Relaxed structures: Sr2Pt4Si3

One point defect at a time was put into Sr2Pt4Si3: Pt-on-Si antisite (4-fold site); Pt vacancy (4-fold site); Sr-on-Pt antisite (4-fold site). The perfect cell has 36 atoms. Its lattice was held, and the atoms relaxed.

A neutral Pt-on-Si antisite (4-fold site) in Sr2Pt4Si3 (C2), 36-atom cell, relaxed in r2SCAN (doubtful: the cells may differ in a second way, such as a distortion that only some of them made, so their differences needn't come from the stated change):
{"group": "C2", "cell": {"a": 11.806, "b": 11.806, "c": 10.484, "beta": 106.35}, "sites": [["Pt", "2b", 0, 0.3762, 0.5], ["Pt", "4c", 0.0967, 0.241, 0.3659], ["Pt", "4c", 0.0971, 0.75, 0.3807], ["Pt", "4c", 0.1183, 0.6188, 0.0007], ["Pt", "4c", 0.1186, 0.3818, 0.9991], ["Pt", "4c", 0.1402, 0.8585, 0.9991], ["Pt", "4c", 0.1435, 0.1444, 0.9938], ["Pt", "4c", 0.1542, 0.0021, 0.6203], ["Pt", "4c", 0.1677, 0.5056, 0.6358], ["Si", "2b", 0, 0.8767, 0.5], ["Si", "4c", 0.0352, 0.7518, 0.1364], ["Si", "4c", 0.0366, 0.2446, 0.1315], ["Si", "4c", 0.2146, 0.9995, 0.8624], ["Si", "4c", 0.2242, 0.5021, 0.8708], ["Si", "4c", 0.2476, 0.1231, 0.4944], ["Sr", "4c", 0.0604, 0.9985, 0.2481], ["Sr", "4c", 0.0652, 0.4989, 0.2669], ["Sr", "4c", 0.1823, 0.2524, 0.7303], ["Sr", "4c", 0.1824, 0.7505, 0.736]]}

A neutral Pt-on-Si antisite (4-fold site) in Sr2Pt4Si3 (C2), 36-atom cell, relaxed in PBEsol:
{"group": "C2", "cell": {"a": 11.686, "b": 11.686, "c": 10.464, "beta": 106.21}, "sites": [["Pt", "2b", 0, 0.3755, 0.5], ["Pt", "4c", 0.0963, 0.7501, 0.3818], ["Pt", "4c", 0.0991, 0.2443, 0.3691], ["Pt", "4c", 0.1241, 0.6245, 0.9996], ["Pt", "4c", 0.1246, 0.3756, 0.9999], ["Pt", "4c", 0.1247, 0.1256, 0.9945], ["Pt", "4c", 0.1255, 0.8741, 0.0001], ["Pt", "4c", 0.1556, 0.9999, 0.6179], ["Pt", "4c", 0.1647, 0.506, 0.632], ["Si", "2b", 0, 0.8748, 0.5], ["Si", "4c", 0.0374, 0.7495, 0.1429], ["Si", "4c", 0.0384, 0.2488, 0.1386], ["Si", "4c", 0.2162, 0.9998, 0.8556], ["Si", "4c", 0.2185, 0.5017, 0.8631], ["Si", "4c", 0.2494, 0.1249, 0.4965], ["Sr", "4c", 0.0639, 0.9991, 0.2605], ["Sr", "4c", 0.0646, 0.4998, 0.2651], ["Sr", "4c", 0.1826, 0.2509, 0.7346], ["Sr", "4c", 0.1829, 0.7502, 0.7398]]}

A neutral Pt vacancy (4-fold site) in Sr2Pt4Si3 (C2), 36-atom cell, relaxed in r2SCAN (doubtful: the cells may differ in a second way, such as a distortion that only some of them made, so their differences needn't come from the stated change):
35
Lattice="0 8.3479 0 8.3479 0 0 2.087 -2.087 -10.0603" pbc="T T T"
Pt 4.001 -2.043 -10.053
Pt 2.089 0.112 -10.056
Pt 8.456 2.051 -10.054
Pt 4.069 2.05 -10.046
Si 4.134 -0.003 -8.695
Si 8.386 -0.001 -8.716
Si 4.184 4.187 -8.694
Si 8.337 4.188 -8.712
Sr 6.257 6.238 -7.562
Sr 6.257 2.098 -7.476
Sr 2.089 2.109 -7.375
Sr 2.088 6.255 -7.39
Pt 4.265 0.011 -6.266
Pt 8.245 0.01 -6.307
Pt 8.316 4.175 -6.273
Pt 4.204 4.16 -6.233
Si 8.326 6.272 -5.069
Si 4.186 2.076 -4.997
Si 8.338 2.09 -5.033
Si 4.187 6.269 -5.03
Pt 2.081 6.269 -3.829
Pt 6.262 6.304 -3.823
Pt 2.073 2.089 -3.748
Pt 6.281 2.06 -3.749
Sr 8.348 4.203 -2.66
Sr 8.363 -0.008 -2.649
Sr 4.174 4.174 -2.611
Sr 4.163 -0.013 -2.523
Si 6.284 2.086 -1.351
Si 2.104 6.279 -1.368
Si 6.24 6.285 -1.375
Si 2.07 2.088 -1.339
Pt 6.446 0.045 0
Pt 4.173 6.009 -0.024
Pt 8.348 6.259 -0.008

A neutral Pt vacancy (4-fold site) in Sr2Pt4Si3 (C2), 36-atom cell, relaxed in PBEsol:
35
Lattice="0 8.2635 0 8.2635 0 0 2.0659 -2.0659 -10.0475" pbc="T T T"
Pt 4.012 -2.039 -10.04
Pt 2.068 0.013 -10.041
Pt 4.016 2.039 -10.032
Pt 8.382 2.039 -10.044
Si 4.143 -0.001 -8.674
Si 8.247 -0.001 -8.698
Si 8.28 4.132 -8.66
Si 4.114 4.13 -8.644
Sr 6.195 2.117 -7.484
Sr 6.193 6.149 -7.504
Sr 2.067 2.037 -7.372
Sr 2.066 6.225 -7.393
Pt 8.121 0.007 -6.292
Pt 4.26 0.01 -6.25
Pt 4.123 4.122 -6.215
Pt 8.271 4.124 -6.249
Si 8.253 6.207 -5.063
Si 4.142 2.058 -4.996
Si 8.259 2.055 -5.026
Si 4.135 6.205 -5.02
Pt 6.213 2.04 -3.76
Pt 2.058 2.082 -3.756
Pt 2.055 6.18 -3.829
Pt 6.204 6.227 -3.83
Sr 4.12 -0.014 -2.565
Sr 8.279 -0.006 -2.641
Sr 4.135 4.146 -2.577
Sr 8.262 4.14 -2.649
Si 2.073 2.067 -1.352
Si 6.202 2.064 -1.367
Si 2.072 6.199 -1.399
Si 6.19 6.203 -1.409
Pt 6.325 0.027 -0.002
Pt 4.132 6.178 -0.017
Pt 8.263 6.195 -0.013

A neutral Sr-on-Pt antisite (4-fold site) in Sr2Pt4Si3 (C2), 36-atom cell, relaxed in r2SCAN (doubtful: the cells may differ in a second way, such as a distortion that only some of them made, so their differences needn't come from the stated change):
36
Lattice="0 8.3479 0 8.3479 0 0 2.087 -2.087 -10.0603" pbc="T T T"
Pt 8.496 -2.037 -10.053
Sr 6.261 -0.044 -10.056
Pt 3.983 2.014 -10.055
Pt 4.023 -2.037 -10.047
Pt 10.424 -0.08 -10.012
Si 4.203 4.147 -8.732
Si 8.321 4.15 -8.737
Si 3.899 0.008 -8.489
Si 8.611 0.011 -8.48
Sr 2.079 2.202 -7.362
Sr 6.27 2.162 -7.431
Sr 2.083 6.144 -7.356
Sr 6.269 6.193 -7.372
Pt 4.206 4.19 -6.266
Pt 4.288 -0.012 -6.189
Pt 8.247 0.003 -6.166
Pt 8.318 4.167 -6.247
Si 4.173 2.105 -5.078
Si 8.361 2.099 -5
Si 4.17 6.238 -5.021
Si 8.358 6.244 -5.028
Pt 6.263 1.999 -3.895
Pt 2.098 2.146 -3.863
Pt 2.09 6.201 -3.801
Pt 6.263 6.316 -3.819
Sr 8.388 -0.084 -2.652
Sr 4.122 -0.036 -2.716
Sr 4.211 4.214 -2.67
Sr 8.319 4.242 -2.674
Si 6.526 2.073 -1.574
Si 1.813 2.11 -1.546
Si 6.228 6.247 -1.356
Si 2.121 6.211 -1.338
Pt 6.431 4.107 -0.022
Pt 8.346 6.255 -0.007
Pt 4.175 6.568 -0.035

A neutral Sr-on-Pt antisite (4-fold site) in Sr2Pt4Si3 (C2), 36-atom cell, relaxed in PBEsol:
36
Lattice="0 8.2635 0 8.2635 0 0 2.0659 -2.0659 -10.0475" pbc="T T T"
Pt 4.001 -2.015 -10.009
Pt 3.941 2.011 -9.974
Pt 10.282 -0.005 -9.914
Si 4.101 4.144 -8.675
Si 8.295 4.114 -8.713
Si 3.945 -0.022 -8.384
Si 8.426 0 -8.36
Sr 6.205 6.031 -7.462
Sr 6.202 2.245 -7.436
Sr 2.057 6.149 -7.357
Sr 2.062 2.088 -7.334
Pt 8.322 4.121 -6.254
Pt 4.079 4.139 -6.228
Pt 4.603 0.007 -6.06
Pt 7.806 0.004 -6.047
Si 4.116 2.09 -5.023
Si 8.313 2.101 -4.987
Si 4.107 6.184 -5.034
Si 8.293 6.167 -5.043
Pt 6.224 1.534 -4.015
Pt 6.197 6.686 -3.979
Pt 2.08 2.253 -3.808
Pt 2.072 6.035 -3.82
Sr 4.299 4.183 -2.72
Sr 8.142 4.214 -2.694
Sr 8.456 -0.088 -2.624
Sr 3.93 -0.036 -2.622
Si 6.465 1.964 -1.651
Si 1.761 2.149 -1.487
Si 6.179 6.295 -1.477
Si 2.09 6.099 -1.375
Pt 6.329 4.104 -0.091
Pt 8.262 6.201 -0.053
Pt 6.328 0.041 -0.024
Sr 4.147 2.119 -0.026
Pt 4.139 6.183 -0.045
